Relaxed surfaces of NiGa2 (Fm-3m)

Miller indices refer to the conventional cell with roughly a = 5.6 Å. A slab's termination, or an adsorbate's site, needn't be the most stable one. Unless it was free, the lattice is the bulk crystal's, which may come from another functional.

A (111) slab (6 Ga and 3 Ni atoms), relaxed in RPBE:
9
Lattice="4.0751 0 0 -2.0376 3.5291 0 0 0 22.2983" pbc="T T F"
Ga 2.038 1.176 7.173
Ni 0 0 7.857
Ga 0 2.353 8.649
Ga 0 0 10.325
Ni 0 2.353 11.149
Ga 2.038 1.176 11.973
Ga 0 2.353 13.649
Ni 2.038 1.176 14.441
Ga 0 0 15.125

A (111) slab with C added as an adsorbate (1 C, 18 Ga and 9 Ni atoms), relaxed in RPBE with the first 15 atoms held:
28
Lattice="0 7.0583 0 -6.1127 3.5291 0 0 0 22.2983" pbc="T T F"
Ga -2.038 1.176 5.923
Ga -4.075 4.706 5.923
Ga 0 4.706 5.923
Ni 0 0 6.607
Ni -2.038 3.529 6.607
Ni -4.075 7.058 6.607
Ga -4.075 2.353 7.399
Ga 0 2.353 7.399
Ga -2.038 5.882 7.399
Ga 0 0 9.075
Ga -2.038 3.529 9.075
Ga -4.075 7.058 9.075
Ni -4.075 2.353 9.899
Ni 0 2.353 9.899
Ni -2.038 5.882 9.899
Ga -4.052 4.692 10.808
Ga 0 4.727 10.753
Ga -2.06 8.221 10.808
Ga 0 2.394 12.278
Ga -2.024 5.812 12.422
Ga -4.089 9.341 12.422
Ni 0 4.591 13.21
Ni -1.791 1.062 13.365
Ni -4.322 4.591 13.365
C 0 0.968 13.828
Ga -2.115 3.508 13.819
Ga -3.998 7.037 13.819
Ga 0 6.283 14.866

A (111) slab with C added as an adsorbate (1 C, 18 Ga and 9 Ni atoms), relaxed in RPBE with the first 15 atoms held:
28
Lattice="0 7.0583 0 -6.1127 3.5291 0 0 0 22.2983" pbc="T T F"
Ga -2.038 1.176 5.923
Ga -4.075 4.706 5.923
Ga 0 4.706 5.923
Ni 0 0 6.607
Ni -2.038 3.529 6.607
Ni -4.075 7.058 6.607
Ga -4.075 2.353 7.399
Ga 0 2.353 7.399
Ga -2.038 5.882 7.399
Ga 0 0 9.075
Ga -2.038 3.529 9.075
Ga -4.075 7.058 9.075
Ni -4.075 2.353 9.899
Ni 0 2.353 9.899
Ni -2.038 5.882 9.899
Ga -2.035 1.178 10.662
Ga -4.08 4.711 10.789
Ga -6.11 8.227 10.789
Ga -4.036 2.437 12.392
Ga -6.023 5.934 12.425
Ga -1.945 5.874 12.392
Ni -2.098 8.2 13.08
Ni -3.896 4.684 13.28
Ni -6.041 8.401 13.28
Ga -4.07 7.061 13.814
Ga -6.003 3.612 14.246
Ga -1.911 3.583 14.246
C -0.934 1.813 14.342

A (111) slab (18 Ga and 9 Ni atoms), relaxed in RPBE with the first 15 atoms held:
27
Lattice="0 7.0583 0 -6.1127 3.5291 0 0 0 22.2983" pbc="T T F"
Ga -2.038 1.176 5.923
Ga -4.075 4.706 5.923
Ga 0 4.706 5.923
Ni 0 0 6.607
Ni -2.038 3.529 6.607
Ni -4.075 7.058 6.607
Ga -4.075 2.353 7.399
Ga 0 2.353 7.399
Ga -2.038 5.882 7.399
Ga 0 0 9.075
Ga -2.038 3.529 9.075
Ga -4.075 7.058 9.075
Ni -4.075 2.353 9.899
Ni 0 2.353 9.899
Ni -2.038 5.882 9.899
Ga -4.075 4.704 10.756
Ga 0 4.704 10.756
Ga -2.038 8.233 10.756
Ga 0 2.345 12.42
Ga -2.037 5.875 12.42
Ga -4.075 9.404 12.42
Ni -4.075 4.697 13.203
Ni 0 4.697 13.203
Ni -2.037 8.226 13.203
Ga -2.038 3.521 13.887
Ga 0 7.049 13.89
Ga -4.075 7.05 13.887

A (111) slab with CH3 added as an adsorbate (1 C, 18 Ga, 3 H and 9 Ni atoms), relaxed in RPBE with the first 15 atoms held:
31
Lattice="0 7.0583 0 -6.1127 3.5291 0 0 0 22.2983" pbc="T T F"
Ga -2.038 1.176 5.923
Ga -4.075 4.706 5.923
Ga 0 4.706 5.923
Ni 0 0 6.607
Ni -2.038 3.529 6.607
Ni -4.075 7.058 6.607
Ga -4.075 2.353 7.399
Ga 0 2.353 7.399
Ga -2.038 5.882 7.399
Ga 0 0 9.075
Ga -2.038 3.529 9.075
Ga -4.075 7.058 9.075
Ni -4.075 2.353 9.899
Ni 0 2.353 9.899
Ni -2.038 5.882 9.899
Ga -2.037 1.176 10.728
Ga 0 4.705 10.728
Ga -4.075 4.705 10.859
Ga -4.075 2.401 12.391
Ga -6.07 5.857 12.391
Ga -2.08 5.858 12.391
Ni -2.037 1.176 13.161
Ni 0 4.705 13.161
Ni -4.075 4.705 13.51
Ga -1.974 3.493 13.819
Ga -0.063 7.022 13.82
Ga -4.075 7.131 13.82
C -4.069 4.702 15.585
H -4.069 3.676 15.983
H -4.957 5.215 15.986
H -3.18 5.215 15.983

A (111) slab with CH3 added as an adsorbate (1 C, 18 Ga, 3 H and 9 Ni atoms), relaxed in RPBE with the first 15 atoms held:
31
Lattice="0 7.0583 0 -6.1127 3.5291 0 0 0 22.2983" pbc="T T F"
Ga -2.038 1.176 5.923
Ga -4.075 4.706 5.923
Ga 0 4.706 5.923
Ni 0 0 6.607
Ni -2.038 3.529 6.607
Ni -4.075 7.058 6.607
Ga -4.075 2.353 7.399
Ga 0 2.353 7.399
Ga -2.038 5.882 7.399
Ga 0 0 9.075
Ga -2.038 3.529 9.075
Ga -4.075 7.058 9.075
Ni -4.075 2.353 9.899
Ni 0 2.353 9.899
Ni -2.038 5.882 9.899
Ga -2.048 1.183 10.736
Ga -4.064 4.712 10.736
Ga 0 4.692 10.736
Ga 0 2.281 12.443
Ga -4.136 2.388 12.442
Ga -1.976 5.918 12.443
Ni -2.055 1.186 13.161
Ni -4.058 4.715 13.161
Ni 0 4.686 13.161
Ga -2.037 3.529 13.806
Ga -4.075 7.058 13.806
Ga -6.112 3.529 14.145
C 0 0 16.168
H 0 1.035 16.533
H -5.215 3.011 16.533
H -0.897 6.541 16.533
